Relaxed structures from a DFT study of the reaction Si-O + NH3 → Si-NH2 + H-O of one molecule with one Si-O bond in borophosphosilicate glass with three B and two P to 14 Si (modelled as Si28B6P4O75)

They can include metastable forms, forms that only their symmetry keeps from distorting, and reference structures, such as a clean host or a free molecule. Many lattices were held, and may come from another functional. Learned potentials proposed many of the starting structures, and made any amorphous part.

A cell of the film after the reaction (6 B, 3 H, 1 N, 75 O, 4 P and 28 Si atoms), relaxed in r2SCAN+rVV10:
117
Lattice="11.586 -0.1033 0.2494 -0.1051 11.793 0.2544 0.2481 0.2535 11.7058" pbc="T T T"
O 8.357 1.171 0.308
Si 7.262 2.375 0.266
O -0.03 9.688 0.413
O 0.315 6.789 0.601
Si 1.91 7.029 0.689
O 9.559 7.934 0.801
O 1.873 11.136 0.824
O 5.888 1.812 0.935
O 2.131 8.662 0.907
O 7.781 3.645 1.089
B 5.837 7.703 1.145
Si 5.357 10.382 1.067
O 6.954 10.687 1.181
O 9.684 5.381 1.507
Si 10.437 6.777 1.523
O 5.125 8.837 1.463
O 11.587 0.79 1.802
Si 1.394 0.153 1.868
O 2.604 6.251 1.921
Si 8.948 4.081 2.111
O 5.982 6.781 2.138
O 4.666 11.401 2.123
O 9.974 2.848 2.238
Si 5.456 1.033 2.293
O 2.467 1.264 2.254
O 9.253 0.29 2.806
Si 10.443 1.403 2.76
O 10.647 7.323 3.055
O 6.722 0.798 3.242
O 4.474 1.944 3.208
B 3.111 1.886 3.267
O 1.047 10.886 3.317
O 8.261 4.443 3.514
Si 2.652 6.416 3.529
Si 5.611 7.04 3.711
Si 8.053 0.201 3.891
O 4.004 7.193 3.936
O 1.316 7.319 3.881
O 10.919 1.593 4.32
O 2.446 2.451 4.314
P 11.389 6.746 4.295
O 6.326 8.365 4.258
O 2.563 5.054 4.352
O 11.22 5.315 4.511
O 6.174 5.777 4.509
B 1.551 10.598 4.544
O 7.753 10.477 4.644
Si 7.365 4.737 4.814
O 2.847 10.879 4.858
O 8.473 1.126 5.15
Si 2.822 3.736 5.233
O 6.684 3.361 5.308
Si 6.624 9.539 5.306
O 10.881 7.696 5.412
O 0.716 10.044 5.468
Si 9.906 1.719 5.585
O 5.298 10.426 5.552
O 4.368 3.714 5.673
B 5.502 2.957 5.828
O 8.307 5.308 5.992
Si 3.8 10.497 6.127
O 9.814 3.185 6.18
Si 0.19 8.709 6.171
O 5.493 1.789 6.534
O 1.875 3.706 6.562
O 1.407 7.808 6.719
O 7.13 8.933 6.719
O 10.434 0.709 6.769
O 3.412 9.085 6.79
Si 9.312 4.5 6.997
H 11.473 5.449 7.035
O 3.679 11.647 7.241
B 2.558 8.197 7.359
N 10.603 5.404 7.548
Si 4.51 1.139 7.636
O 0.965 1.413 7.57
O 10.814 9.015 7.606
Si 1.915 2.724 7.852
O 3.391 2.192 8.095
P 11.078 0.939 8.162
O 8.416 4.024 8.272
Si 7.359 9.298 8.271
H 10.7 5.671 8.517
O 2.846 7.64 8.549
O 8.698 10.193 8.458
O 5.847 4.437 8.767
Si 10.238 9.887 8.796
O 6.087 10.121 8.841
O 5.344 0.763 8.952
O 10.39 1.887 9.045
O 3.605 5.202 9.044
O 11.053 11.292 8.991
B 4.954 5.394 9.142
O 1.353 3.346 9.212
O 7.57 7.968 9.156
Si 7.345 4.27 9.423
O 1.089 5.773 9.482
Si 2.61 6.404 9.534
O 5.362 6.602 9.661
H 10.571 3.273 9.844
Si 5.949 11.321 9.926
P 0.775 4.389 10.222
Si 6.836 7.006 10.22
O 10.471 9.054 10.152
O 7.675 5.625 10.281
O 2.051 10.075 10.344
O 7.253 3.032 10.441
O 10.823 4.098 10.368
O 7.438 11.728 10.417
O 2.9 6.882 11.04
O 5.117 10.879 11.248
O 1.374 4.323 11.548
O 6.647 7.782 11.619
Si 10.371 9.472 11.702
P 1.738 10.083 11.764
O 9.532 10.823 11.807
Si 8.196 11.692 11.847

A cell of the film with the gas or its products, at a minimum along the reaction's path (6 B, 3 H, 1 N, 75 O, 4 P and 28 Si atoms), relaxed in r2SCAN+rVV10:
117
Lattice="11.5217 0.0742 -0.0318 0.0749 11.6752 -0.374 -0.0308 -0.3733 11.58" pbc="T T T"
O 1.698 0.278 0
O 2.01 3.328 0.238
Si 8.482 8.13 0.238
O 6.33 11.112 0.332
Si 0.222 0.74 0.411
Si 3.582 3.668 0.432
O 1.821 6.635 0.373
O 4.147 7.731 0.388
O 9.154 9.578 0.439
O 3.762 10.473 0.388
Si 7.199 0.752 0.494
O 3.862 5.259 0.59
P 3.295 6.678 0.907
O 11.122 11.312 0.872
O 9.406 5.121 1.098
O 8.613 0.476 1.214
O 6.494 2.005 1.265
O 0.286 2.088 1.302
B 1.097 3.184 1.257
Si 5.054 10.809 1.275
Si 9.593 10.885 1.266
O 8.263 7.442 1.694
O 4.079 2.996 1.811
H 1.228 11.579 2.215
Si 5.264 2.039 2.318
O 1.057 4.11 2.252
Si 8.769 6.01 2.291
O 4.664 0.538 2.447
O 5.404 9.733 2.433
O 3.063 6.715 2.466
O 9.463 10.592 2.844
H 2.712 0.426 2.865
O 7.467 5.277 2.914
H 2.232 10.723 3.176
N 1.885 -0.002 3.289
O 5.199 5.533 3.419
O 9.952 6.246 3.357
B 6.494 5.893 3.656
O 5.698 2.555 3.796
Si 1.404 3.931 3.83
Si 3.689 5.928 3.76
B 5.284 9.831 3.799
O 1.574 2.373 4.139
O 2.842 4.618 4.102
Si 10.201 10.947 4.246
O 11.207 0.391 4.291
O 4.139 10.381 4.323
O 6.804 6.878 4.528
O 6.278 9.412 4.621
O 0.287 4.716 4.681
Si 10.489 5.713 4.782
O 10.933 9.613 4.83
Si 1.061 1.001 4.887
O 3.528 6.949 5.042
O 6.814 0.901 5.237
P 5.697 2.012 5.267
Si 7.099 8.223 5.334
O 8.674 8.498 5.282
O 4.362 1.216 5.381
O 9.305 4.844 5.439
O 9.149 11.458 5.362
Si 3.741 11.475 5.454
O 10.87 7.038 5.642
O 2.098 0.104 5.819
Si 10.207 8.504 5.767
O 0.306 1.773 6.181
O 8.76 2.388 6.213
Si 8.095 0.933 6.294
O 5.896 3.018 6.292
O 5.235 5.702 6.483
P 4.069 6.577 6.48
Si 9.176 3.863 6.726
O 6.74 8.173 6.919
O 4.213 10.969 6.895
O 4.356 7.972 7.126
O 2.842 5.991 7.256
O 10.324 8.951 7.313
Si 0.4 2.782 7.388
O 1.764 3.627 7.395
O 10.659 3.855 7.406
O 7.516 0.476 7.719
O 8.12 4.559 7.71
B 5.654 7.994 7.711
O 10.939 11.431 8.041
Si 2.712 4.643 8.19
Si 4.66 11.42 8.376
O 4.106 3.94 8.502
Si 10.241 10.006 8.504
O 4.785 1.347 8.7
O 6.057 10.681 8.731
O 0.412 1.891 8.807
Si 7.512 11.414 8.776
O 9.407 1.782 8.873
O 8.72 10.331 8.946
O 5.722 7.846 9.043
P 10.677 1.131 9.157
Si 7.562 4.501 9.212
Si 4.977 2.836 9.286
O 6.507 3.297 9.379
O 3.549 10.959 9.445
O 2.061 5.101 9.59
O 6.861 5.888 9.648
O 11.15 9.487 9.729
O 0.523 7.239 9.861
B 6.577 7.196 9.89
B 0.695 8.583 9.993
O 8.839 4.291 10.188
O 1.909 9.076 10.366
O 7.375 0.652 10.5
Si 1.038 5.877 10.546
O 10.81 0.775 10.661
Si 2.754 10.405 10.725
O 4.393 2.723 10.798
O 11.32 4.978 10.859
O 9.459 6.779 10.998
O 7.095 7.889 10.951
Si 9.74 5.182 11.16

A cell of the film with the gas or its products, at a minimum along the reaction's path (6 B, 3 H, 1 N, 75 O, 4 P and 28 Si atoms), relaxed in r2SCAN+rVV10:
117
Lattice="11.5217 0.0742 -0.0318 0.0749 11.6752 -0.374 -0.0308 -0.3733 11.58" pbc="T T T"
O 3.806 10.425 0.19
O 6.354 11.087 0.214
O 1.949 3.393 0.318
Si 8.412 8.065 0.308
Si 7.197 0.742 0.378
Si 3.536 3.657 0.413
O 1.773 6.512 0.457
O 4.034 7.732 0.463
O 9.039 9.521 0.524
O 3.895 5.24 0.57
Si 0.534 0.556 0.694
O 11.108 11.118 0.769
P 3.258 6.613 0.959
O 8.623 0.469 1.059
O 6.477 1.987 1.143
Si 5.064 10.768 1.124
O 9.402 5.063 1.153
Si 9.574 10.884 1.178
B 1.129 3.144 1.403
O 0.493 1.97 1.544
H 2.034 10.551 1.687
O 4.066 2.971 1.775
O 8.203 7.357 1.757
N 1.762 11.527 1.816
Si 5.262 1.991 2.205
O 4.642 0.494 2.301
Si 8.767 5.947 2.35
O 5.433 9.697 2.288
H 2.551 0.371 2.365
O 1.055 4.093 2.389
O 3.065 6.594 2.524
H 1.173 11.567 2.649
O 9.456 10.8 2.793
O 7.499 5.187 3.015
O 9.963 6.236 3.392
O 5.239 5.516 3.526
B 5.272 9.789 3.648
O 5.78 2.501 3.655
B 6.546 5.839 3.754
Si 3.719 5.877 3.842
Si 1.399 3.974 3.962
O 4.129 10.389 4.126
O 2.883 4.562 4.217
Si 10.248 11.046 4.166
O 11.365 0.447 4.287
O 1.473 2.421 4.388
O 6.216 9.327 4.508
O 6.91 6.827 4.606
O 10.922 9.669 4.693
O 0.319 4.824 4.797
Si 10.506 5.811 4.847
P 5.742 2.034 5.144
O 3.527 6.924 5.101
O 6.882 0.945 5.199
Si 0.922 1.168 5.229
O 4.409 1.229 5.228
Si 3.766 11.49 5.244
Si 7.089 8.243 5.324
O 8.647 8.635 5.314
O 2.115 0.133 5.557
O 9.342 4.973 5.57
O 10.86 7.174 5.648
O 9.204 -0.061 5.692
Si 10.205 8.646 5.731
O 5.89 3.086 6.13
Si 8.163 1.032 6.246
O 8.797 2.501 6.208
O 0.192 1.682 6.555
O 5.239 5.741 6.587
P 4.054 6.59 6.556
O 4.227 11 6.692
Si 9.148 3.957 6.81
O 6.692 8.23 6.897
O 4.316 7.995 7.189
O 10.432 9.198 7.223
O 2.822 5.991 7.321
O 1.667 3.654 7.44
O 10.582 3.899 7.585
O 7.625 0.589 7.675
Si 0.312 2.828 7.683
B 5.641 8.031 7.728
O 8.036 4.584 7.767
Si 2.681 4.624 8.225
Si 4.71 11.371 8.188
O 4.067 3.874 8.438
O 6.141 10.678 8.487
O 4.762 1.306 8.63
Si 10.331 10.081 8.551
O 11.076 -0.182 8.736
O 8.784 10.395 8.909
Si 7.494 -0.221 9.055
O 9.484 1.712 9.145
O 0.442 2.037 9.115
O 5.754 7.896 9.059
O 3.635 10.765 9.21
Si 4.916 2.78 9.259
Si 7.467 4.489 9.267
O 6.436 3.261 9.392
P 10.784 1.161 9.534
O 2.073 5.014 9.666
O 6.72 5.852 9.692
O 11.093 9.313 9.736
O 0.532 7.125 9.905
B 6.514 7.176 9.934
B 0.689 8.476 9.963
O 1.925 8.992 10.22
O 8.734 4.282 10.251
O 7.286 0.669 10.391
Si 2.8 10.326 10.502
Si 1.014 5.771 10.609
O 4.269 2.668 10.745
O 11.261 4.901 10.867
O 10.964 0.875 11.012
O 7.018 7.813 11.033
O 9.409 6.734 11.066
O 1.726 -0.136 11.236
Si 9.691 5.133 11.206

A cell of the film with the gas or its products, at a minimum along the reaction's path (6 B, 3 H, 1 N, 75 O, 4 P and 28 Si atoms), relaxed in r2SCAN+rVV10:
117
Lattice="11.5217 0.0742 -0.0318 0.0749 11.6752 -0.374 -0.0308 -0.3733 11.58" pbc="T T T"
O 1.782 0.144 0.008
O 2.15 3.232 0.023
Si 8.455 8.204 0.147
O 3.948 10.359 0.071
Si 3.706 3.598 0.329
O 1.907 6.626 0.263
O 4.254 7.659 0.314
Si 0.336 0.67 0.427
O 9.142 9.637 0.416
O 6.443 11.148 0.386
O 3.923 5.198 0.467
Si 7.258 0.831 0.647
P 3.377 6.618 0.809
O 11.167 11.304 0.908
B 1.226 3.172 1.048
Si 5.065 10.751 1.135
O 0.448 2.069 1.232
O 9.51 5.272 1.2
O 8.691 0.544 1.324
Si 9.629 10.898 1.286
O 6.499 1.975 1.523
O 8.09 7.5 1.566
O 4.049 2.954 1.765
O 1.152 4.21 1.933
O 4.499 0.427 2.308
Si 8.704 6.17 2.278
O 5.335 9.645 2.272
Si 5.119 1.924 2.37
O 3.144 6.625 2.371
H 1.357 11.145 2.784
O 7.476 5.32 2.897
O 9.481 10.525 2.851
O 5.225 5.391 3.435
O 9.737 6.615 3.424
H 2.685 0.307 3.488
Si 1.27 4.177 3.55
B 6.476 5.895 3.629
B 5.333 9.735 3.635
Si 3.705 5.809 3.677
N 1.739 0.113 3.796
O 5.309 2.321 3.924
O 2.809 4.503 3.933
O 0.865 2.732 4.065
O 0.362 5.287 4.246
O 10.77 0.737 4.339
O 6.481 9.516 4.329
O 4.191 10.054 4.305
Si 9.972 11.1 4.282
O 6.713 6.959 4.439
Si 0.745 1.225 4.588
Si 10.491 5.99 4.702
O 3.544 6.802 4.971
O 10.849 9.923 5.02
Si 7.109 8.317 5.195
O 8.686 8.547 5.223
O 8.779 11.538 5.273
O 3.936 0.861 5.407
P 5.139 1.877 5.414
O 9.528 4.881 5.383
H 1.576 10.454 5.448
O 6.404 0.98 5.638
Si 3.754 10.968 5.562
O 10.888 7.243 5.661
Si 10.16 8.674 5.827
O 2.295 10.553 6.085
O 0.966 1.356 6.196
O 8.543 2.474 6.162
O 4.992 3 6.319
Si 7.863 1.027 6.389
P 4.113 6.527 6.417
O 5.342 5.746 6.494
Si 9.36 3.809 6.601
O 6.665 8.352 6.753
O 4.686 10.841 6.87
O 10.896 3.432 6.961
O 4.308 7.967 6.996
O 2.904 5.914 7.192
Si 0.708 2.515 7.277
O 1.963 3.496 7.337
O 10.13 9.021 7.397
B 5.612 8.066 7.557
O 8.56 4.586 7.757
O 7.631 0.601 7.918
Si 2.765 4.606 8.167
O 10.76 -0.178 8.372
O 4.845 1.392 8.625
Si 10.209 10.085 8.581
Si 4.711 -0.221 8.732
O 4.142 4.035 8.711
O 0.578 1.778 8.756
O 5.73 7.911 8.886
O 9.582 1.996 8.984
O 6.131 10.817 8.984
O 6.625 3.37 9.127
Si 7.713 4.565 9.13
P 10.768 1.176 9.181
Si 5.103 2.864 9.244
O 8.758 10.454 9.18
O 3.51 11.036 9.25
Si 7.498 -0.12 9.357
O 1.929 5.087 9.448
O 7.001 5.996 9.364
B 6.647 7.274 9.679
O 11.222 9.549 9.708
O 0.489 7.257 9.837
B 0.74 8.591 9.9
O 2.001 9.033 10.145
O 8.763 4.359 10.346
Si 1.029 5.887 10.487
Si 2.828 10.364 10.542
O 10.949 0.727 10.649
O 7.451 0.847 10.671
O 4.691 2.663 10.818
O 7.149 7.965 10.75
O 11.314 5.003 10.859
O 9.497 6.846 11.004
Si 9.757 5.253 11.224

A cell of the film after the reaction (6 B, 3 H, 1 N, 75 O, 4 P and 28 Si atoms), relaxed in r2SCAN+rVV10:
117
Lattice="11.5217 0.0742 -0.0318 0.0749 11.6752 -0.374 -0.0308 -0.3733 11.58" pbc="T T T"
O 2.165 3.221 0.035
Si 8.45 8.198 0.13
O 3.954 10.385 0.106
O 1.908 6.606 0.24
Si 3.719 3.602 0.328
O 4.24 7.674 0.339
Si 0.351 0.655 0.435
O 3.934 5.205 0.44
O 9.127 9.636 0.391
O 6.447 11.168 0.403
Si 7.272 0.844 0.648
P 3.37 6.613 0.803
O 11.163 11.279 0.875
B 1.237 3.156 1.056
O 0.455 2.058 1.235
O 9.503 5.268 1.188
Si 5.074 10.782 1.166
O 8.704 0.548 1.319
Si 9.631 10.889 1.267
O 6.529 2 1.524
O 8.087 7.496 1.551
O 4.08 2.985 1.773
O 1.162 4.194 1.941
O 4.532 0.468 2.337
Si 8.692 6.165 2.264
O 5.334 9.679 2.309
Si 5.155 1.963 2.383
O 3.116 6.595 2.362
O 9.464 10.509 2.829
O 7.457 5.313 2.87
H 1.732 10.901 3.3
H 2.724 0.476 3.398
O 5.211 5.394 3.428
O 9.717 6.605 3.419
Si 1.265 4.17 3.558
B 6.468 5.885 3.62
N 1.776 0.232 3.656
Si 3.69 5.802 3.675
B 5.307 9.756 3.673
O 5.339 2.375 3.938
O 2.802 4.494 3.954
O 0.855 2.732 4.094
O 0.347 5.281 4.235
O 10.786 0.686 4.332
O 4.162 10.124 4.321
Si 9.983 11.05 4.263
O 6.723 6.928 4.448
O 6.426 9.48 4.388
Si 0.747 1.205 4.549
Si 10.47 5.97 4.692
O 3.523 6.807 4.961
O 10.839 9.859 4.978
Si 7.089 8.282 5.226
O 8.662 8.526 5.254
O 8.818 11.494 5.288
P 5.236 1.903 5.426
O 9.509 4.849 5.356
O 3.993 0.942 5.473
O 6.467 0.944 5.567
Si 3.793 11.047 5.594
O 10.857 7.203 5.676
Si 10.153 8.646 5.823
O 2.293 10.71 6.042
O 0.923 1.323 6.197
O 8.581 2.436 6.153
H 1.671 11.432 6.235
Si 7.898 0.991 6.377
O 5.2 3.005 6.369
P 4.085 6.525 6.407
O 5.312 5.739 6.48
Si 9.356 3.794 6.588
O 6.653 8.293 6.787
O 4.759 10.825 6.869
O 10.902 3.453 6.958
O 4.282 7.96 6.995
O 2.881 5.902 7.183
Si 0.699 2.521 7.264
O 1.981 3.469 7.291
O 10.156 9.017 7.389
B 5.582 8.034 7.575
O 8.547 4.563 7.741
O 7.62 0.59 7.906
Si 2.761 4.583 8.147
O 10.827 -0.196 8.374
Si 4.82 11.422 8.37
O 4.839 1.364 8.639
Si 10.244 10.074 8.576
O 0.594 1.787 8.746
O 4.137 4.007 8.689
O 5.678 7.873 8.905
O 9.595 1.958 8.955
O 6.166 10.8 9.007
O 6.624 3.352 9.131
Si 7.708 4.549 9.12
P 10.794 1.163 9.18
Si 5.104 2.844 9.236
O 8.798 10.471 9.169
O 3.538 10.975 9.242
Si 7.524 -0.118 9.356
O 1.912 5.041 9.427
O 6.993 5.979 9.354
B 6.625 7.251 9.679
O 11.248 9.533 9.706
O 0.509 7.239 9.811
B 0.762 8.572 9.906
O 2.019 9.008 10.181
O 8.766 4.347 10.33
Si 1.029 5.864 10.467
Si 2.843 10.349 10.556
O 10.97 0.739 10.65
O 7.466 0.851 10.669
O 7.139 7.95 10.737
O 4.694 2.658 10.813
O 11.309 4.993 10.848
O 9.493 6.839 10.988
Si 9.753 5.247 11.211
O 1.761 -0.225 11.554

A cell of the film after the reaction (6 B, 3 H, 1 N, 75 O, 4 P and 28 Si atoms), relaxed in r2SCAN+rVV10:
117
Lattice="11.5217 0.0742 -0.0318 0.0749 11.6752 -0.374 -0.0308 -0.3733 11.58" pbc="T T T"
Si 8.383 8.122 0.144
Si 0.35 0.64 0.332
O 1.881 6.671 0.268
O 9.061 9.567 0.311
O 1.912 0.244 0.386
O 3.875 10.238 0.371
O 6.367 11.1 0.368
Si 7.201 0.76 0.507
Si 3.514 3.729 0.542
P 3.434 6.801 0.515
O 1.926 3.472 0.591
O 3.896 5.31 0.61
O 11.107 11.211 0.642
O 0.058 2.067 0.99
O 8.652 0.478 1.141
O 9.343 5.154 1.081
Si 9.601 10.841 1.123
O 6.525 1.993 1.329
Si 5.073 10.786 1.286
B 0.894 3.058 1.41
O 8.156 7.455 1.612
O 4.154 3.061 1.853
O 3.59 7.364 1.991
Si 8.625 6.026 2.241
Si 5.26 2.013 2.338
O 4.6 0.534 2.358
O 5.438 9.775 2.5
O 0.606 3.639 2.597
O 9.505 10.488 2.696
H 2.171 0.461 2.782
O 7.277 5.296 2.795
O 2.215 5.578 3
O 4.959 5.522 3.239
Si 3.579 6.35 3.31
N 1.918 1.239 3.385
O 9.747 6.245 3.38
H 2.713 1.855 3.503
B 6.252 5.922 3.454
Si 1.384 4.423 3.762
B 5.188 9.902 3.84
O 5.649 2.442 3.861
Si 10.165 10.778 4.141
O 11.288 0.114 4.235
O 6.49 7.019 4.221
O 4.008 10.44 4.281
O 2.563 3.677 4.592
O 0.241 4.965 4.746
Si 1.04 0.855 4.776
Si 10.296 5.7 4.793
O 3.405 7.014 4.819
O 6.1 9.508 4.763
O 10.815 9.457 4.829
O 8.505 8.464 5.014
Si 6.941 8.206 5.184
O 9.078 11.378 5.18
O 6.682 0.776 5.341
P 5.616 1.941 5.344
O 9.187 4.678 5.36
O 4.237 1.218 5.5
H 2.428 3.491 5.534
Si 3.602 11.446 5.479
O 0.466 2.124 5.624
Si 9.941 8.442 5.736
O 1.934 -0.006 5.845
O 10.529 6.956 5.78
O 5.104 5.583 6.124
O 8.772 2.232 6.195
P 3.998 6.522 6.214
Si 8.059 0.798 6.258
O 5.886 2.949 6.35
Si 9.104 3.736 6.675
O 6.733 7.962 6.777
O 4.353 7.868 6.932
O 4.045 10.958 6.941
Si 0.408 2.771 7.097
O 2.789 5.962 7.058
O 1.768 3.614 7.271
O 10.626 3.745 7.283
O 9.864 8.913 7.266
B 5.627 7.888 7.559
O 8.069 4.378 7.704
O 7.672 0.418 7.766
O 10.677 11.332 7.811
Si 2.671 4.679 8.089
O 0.466 1.601 8.248
O 4.055 3.981 8.463
Si 10.037 9.95 8.454
O 4.673 1.371 8.721
O 5.984 10.722 8.668
Si 4.482 -0.238 8.772
Si 7.445 11.408 8.82
O 5.685 7.854 8.893
P 10.836 0.976 9.009
O 8.607 10.305 9.111
O 9.637 1.775 9.216
Si 7.488 4.459 9.204
Si 4.846 2.862 9.327
O 6.384 3.307 9.468
O 1.939 5.109 9.452
O 6.796 5.884 9.501
O 3.508 10.98 9.533
O 11.073 9.447 9.559
B 6.485 7.183 9.777
O 0.517 7.271 9.803
B 0.632 8.619 9.938
O 8.768 4.298 10.182
O 0.007 0.383 10.318
O 1.779 9.18 10.414
O 7.262 0.691 10.505
Si 1.004 5.906 10.488
O 4.14 2.759 10.792
Si 2.789 10.365 10.837
O 11.281 5.032 10.86
O 9.383 6.777 10.929
O 6.995 7.854 10.859
Si 9.687 5.191 11.137
O 4.13 7.173 11.083

A cell of the film with the gas or its products, at a minimum along the reaction's path (6 B, 3 H, 1 N, 75 O, 4 P and 28 Si atoms), relaxed in r2SCAN+rVV10:
117
Lattice="11.6022 -0.2262 0.2442 -0.2275 11.764 -0.137 0.246 -0.1383 11.7051" pbc="T T T"
B 4.669 1.054 0.14
O 0.956 9.933 0.098
O 10.585 0.298 0.228
Si 5.71 8.569 0.247
O 8.321 1.581 0.287
O 4.699 9.769 0.59
O 5.109 7.119 0.659
O 2.521 3.518 0.835
O 8.105 10.844 0.824
O 9.631 3.73 0.851
Si 9.186 0.448 1.039
Si 10.205 5.235 1.004
O 7.078 8.742 1.104
O 0.111 5.495 1.336
O 2.208 8.02 1.255
O 4.652 0.569 1.425
P 1.589 9.341 1.38
B 7.822 9.767 1.611
Si 4.135 10.787 1.687
O 4.419 4.848 1.886
O 6.929 5.713 1.861
O 2.527 10.501 1.861
P 3.003 4.19 2.028
O 9.282 6.11 1.991
Si 5.366 6.166 1.96
B 0.896 5.956 2.355
B 8.006 6.341 2.413
O 0.372 9.382 2.355
O 9.39 0.88 2.613
O 2.12 5.361 2.616
O 8.295 9.719 2.887
O 4.889 10.496 3.076
O 3.148 3.227 3.257
O 0.455 6.879 3.266
O 5.057 7.003 3.295
O 7.833 7.201 3.455
Si 0.047 8.397 3.63
H 6.944 3.618 3.842
Si 8.537 8.563 3.995
P 8.975 0.843 4.126
O 7.404 0.971 4.111
O 10.097 8.286 4.186
N 6.625 4.396 4.417
O 5.089 2.021 4.55
H 7.419 5.02 4.55
Si 4.546 10.29 4.642
O 9.381 2.269 4.67
Si 3.643 2.715 4.715
O 2.976 10.525 4.849
O 9.289 11.513 4.782
Si 4.956 7.226 4.885
O 0.87 8.969 4.861
O 4.915 8.82 5.145
Si 6.208 1.09 5.235
O 2.675 1.576 5.308
H 6.426 4.024 5.344
O 0.136 1.944 5.352
O 3.578 6.556 5.38
O 7.825 8.828 5.426
O 5.417 11.387 5.451
O 1.319 5.099 5.551
O 3.67 3.96 5.745
O 10.663 4.214 5.699
Si 1.711 10.019 5.722
O 6.212 6.743 5.81
Si 10.443 2.62 5.868
B 11.609 5.132 6.017
Si 2.84 5.315 6.076
O 0.937 11.387 6.126
Si 1.341 1.226 6.152
Si 7.403 7.644 6.451
O 6.708 1.789 6.608
O 11.237 6.344 6.565
O 8.743 6.683 6.659
O 2.233 9.134 6.968
P 10.101 7.112 7.335
O 9.917 2.396 7.373
O 10.365 8.54 7.405
O 1.366 1.914 7.616
O 2.795 5.567 7.654
O 6.939 8.163 7.897
Si 6.694 1.519 8.21
O 4.418 8.615 8.402
Si 2.993 9.345 8.362
O 3.12 10.946 8.529
O 5.662 0.34 8.578
O 8.141 1.035 8.692
O 10.016 6.402 8.74
Si 9.587 1.726 8.8
O 3.533 1.792 9.038
O 6.304 2.851 9.045
Si 5.758 7.914 8.968
Si 1.98 2.245 9.078
Si 2.209 5.363 9.143
O 10.578 0.556 9.243
O 5.533 6.332 9.239
Si 4.225 0.357 9.298
O 0.833 6.155 9.312
O 1.88 3.809 9.373
O 2.076 8.77 9.557
O 0.238 10.7 9.663
O 9.635 2.849 9.98
B 4.668 5.612 10.023
Si 11.027 6.508 10.025
O 3.341 5.95 10.122
O 1.185 1.436 10.23
Si 0.775 9.346 10.299
O 6.229 8.546 10.373
Si 11.551 0.169 10.465
Si 6.101 3.273 10.608
O 11.214 8.015 10.566
O 5.081 4.495 10.662
O 4.333 0.118 10.893
O 7.524 3.719 11.238
O 10.363 5.678 11.211
Si 8.911 2.929 11.438
O 5.54 2.073 11.529

A cell of the film with the gas or its products, at a minimum along the reaction's path (6 B, 3 H, 1 N, 75 O, 4 P and 28 Si atoms), relaxed in r2SCAN+rVV10:
117
Lattice="11.6022 -0.2262 0.2442 -0.2275 11.764 -0.137 0.246 -0.1383 11.7051" pbc="T T T"
O 0.985 9.857 0.038
B 4.689 1.011 0.127
O 10.575 0.241 0.232
O 8.329 1.56 0.238
Si 5.67 8.512 0.25
O 4.613 9.692 0.541
O 5.106 7.062 0.704
O 9.643 3.696 0.813
O 8.069 10.844 0.837
O 2.381 3.481 0.887
Si 9.17 0.43 1.02
Si 10.082 5.243 1.076
O 7.02 8.76 1.095
O 0.033 5.576 1.301
O 2.166 7.972 1.309
O 4.625 0.511 1.403
P 1.551 9.299 1.364
B 7.75 9.774 1.627
Si 4.092 10.727 1.642
O 2.481 10.469 1.841
O 4.279 4.838 1.9
Si 5.294 6.114 2.015
P 2.873 4.181 2.058
O 6.777 5.521 2.099
O 9.173 5.92 2.181
O 0.302 9.376 2.296
B 0.798 5.988 2.351
O 9.386 0.888 2.592
O 1.991 5.347 2.646
B 7.918 5.956 2.864
O 8.168 9.745 2.923
O 4.875 10.427 3.014
O 3.037 3.233 3.309
O 0.365 6.9 3.283
O 4.896 6.929 3.359
O 7.709 7.21 3.504
Si -0.043 8.429 3.6
H 8.003 3.891 3.732
Si 8.431 8.546 3.988
P 8.975 0.866 4.101
O 7.412 1.077 4.084
N 8.016 4.848 4.089
O 10.01 8.316 4.15
O 5.146 2.244 4.538
O 9.444 2.285 4.635
Si 4.535 10.323 4.587
H 8.867 4.947 4.652
H 7.219 4.97 4.722
Si 3.646 2.815 4.751
O 0.783 9.034 4.821
O 2.956 10.514 4.771
O 9.484 -0.222 4.92
Si 4.886 7.28 4.924
Si 6.197 1.202 5.189
O 4.949 8.879 5.153
O 0.228 2.006 5.328
O 5.347 11.507 5.331
O 2.783 1.632 5.426
O 1.284 5.145 5.538
O 3.508 6.702 5.536
O 7.79 8.83 5.464
O 3.669 4.105 5.731
O 10.636 4.229 5.703
Si 1.693 10.039 5.663
O 6.171 6.699 5.769
Si 10.493 2.614 5.855
B 11.58 5.163 6.026
Si 2.775 5.404 6.131
O 0.966 11.425 6.094
Si 1.394 1.261 6.172
Si 7.36 7.614 6.439
O 6.716 1.829 6.588
O 11.195 6.353 6.601
O 8.698 6.639 6.661
O 2.226 9.148 6.897
O 9.952 2.346 7.343
P 10.037 7.087 7.378
O 10.267 8.519 7.465
O 1.339 1.908 7.65
O 2.622 5.578 7.712
O 6.876 8.088 7.892
Si 6.684 1.507 8.181
Si 2.951 9.295 8.317
O 4.364 8.542 8.381
O 5.647 0.31 8.482
O 3.113 10.885 8.546
O 8.135 1.024 8.65
Si 9.583 1.708 8.78
O 9.961 6.348 8.765
O 3.523 1.732 9.039
Si 5.696 7.836 8.961
Si 1.977 2.198 9.113
O 6.274 2.803 9.06
Si 2.12 5.325 9.229
O 5.457 6.252 9.211
Si 4.241 0.304 9.265
O 10.561 0.544 9.261
O 1.893 3.753 9.434
O 0.713 6.031 9.498
O 1.985 8.686 9.455
O 0.209 10.66 9.641
O 9.608 2.857 9.932
B 4.608 5.554 10.033
Si 10.908 6.47 10.106
O 3.289 5.917 10.164
O 1.185 1.372 10.253
Si 0.731 9.291 10.256
O 6.173 8.447 10.369
Si 11.536 0.125 10.469
Si 6.081 3.244 10.62
O 11.143 7.996 10.56
O 5.031 4.442 10.673
O 4.423 0.068 10.849
O 7.509 3.703 11.228
O 10.142 5.761 11.308
Si 8.907 2.921 11.405
O 5.534 2.054 11.564
